Relaxed surfaces of AlFe3Co4 (Im-3m)

Miller indices refer to the conventional cell with roughly a = 5.7 Å. A slab's termination, or an adsorbate's site, needn't be the most stable one. Unless it was free, the lattice is the bulk crystal's, which may come from another functional.

A (211) slab (5 Al, 20 Co and 15 Fe atoms, net moment 75.7 μB), relaxed in r2SCAN with the first 16 atoms held:
40
Lattice="4.916 0 0 0 8.0278 0 0 0 24.5684" pbc="T T F"
Co 0.819 2.007 10.546
Fe 3.277 2.007 10.546
Co 0.819 6.021 10.546
Fe 3.277 6.021 10.546
Al 1.639 0 11.705
Co 4.097 0 11.705
Fe 1.639 4.014 11.705
Co 4.097 4.014 11.705
Fe 0 2.007 12.864
Co 2.458 2.007 12.864
Fe 0 6.021 12.864
Co 2.458 6.021 12.864
Co 0.819 0 14.022
Fe 3.277 0 14.022
Co 0.819 4.014 14.022
Al 3.277 4.014 14.022
Al 3.195 0 7.096
Co 0.745 0 7.2
Co 0.828 4.014 7.16
Fe 3.227 4.014 7.187
Fe 1.648 2.002 8.182
Co 4.106 2.013 8.23
Fe 1.648 6.025 8.182
Co 4.106 6.014 8.23
Co 2.453 0 9.41
Fe 4.914 0 9.384
Al 0.011 4.014 9.409
Co 2.465 4.014 9.402
Fe 1.641 2.007 15.173
Co 4.101 1.983 15.175
Fe 1.641 6.021 15.173
Co 4.101 6.045 15.175
Al 0.026 0 16.441
Co 2.474 0 16.361
Co 2.434 4.014 16.395
Fe 4.872 4.014 16.352
Fe 3.375 2.016 17.41
Co 0.922 2.116 17.373
Co 0.922 5.912 17.373
Fe 3.375 6.012 17.41

A (310) slab (6 Al, 24 Co and 18 Fe atoms, net moment 91.3 μB), relaxed in r2SCAN with the first 16 atoms held:
48
Lattice="5.6765 0 0 -2.8383 8.9753 0 0 0 24.0129" pbc="T T F"
Co 1.419 1.795 10.66
Co 4.257 1.795 10.66
Fe 0 6.283 10.66
Fe 2.838 6.283 10.66
Fe 0 0 11.558
Al 2.838 0 11.558
Co -1.419 4.488 11.558
Co 1.419 4.488 11.558
Fe 0 2.693 12.455
Fe 2.838 2.693 12.455
Co -1.419 7.18 12.455
Co 1.419 7.18 12.455
Co 1.419 0.898 13.353
Co 4.257 0.898 13.353
Fe 0 5.385 13.353
Al 2.838 5.385 13.353
Co 1.457 0.143 7.168
Co 4.219 0.143 7.168
Fe 0 4.428 7.192
Fe 2.838 4.444 7.164
Al 2.838 7.222 7.861
Co 1.442 2.697 7.98
Co 4.234 2.697 7.98
Fe 0 7.247 7.962
Co -1.422 5.415 8.833
Co 1.422 5.415 8.833
Fe 0 0.904 8.854
Fe 2.838 0.905 8.878
Al 0 3.583 9.767
Fe 2.838 3.581 9.753
Co -1.425 8.06 9.759
Co 1.425 8.06 9.759
Co 1.414 3.595 14.244
Co 4.262 3.595 14.244
Fe 0 8.088 14.262
Fe 2.838 8.083 14.264
Al 0 1.778 15.143
Fe 2.838 1.79 15.169
Co -1.413 6.256 15.166
Co 1.413 6.256 15.166
Fe 2.838 4.445 16.031
Co -1.402 8.964 16.018
Co 1.402 8.964 16.018
Fe 0 4.411 16.069
Fe 2.838 7.173 16.826
Co 1.481 2.678 16.857
Co 4.196 2.678 16.857
Al 0 7.162 16.915
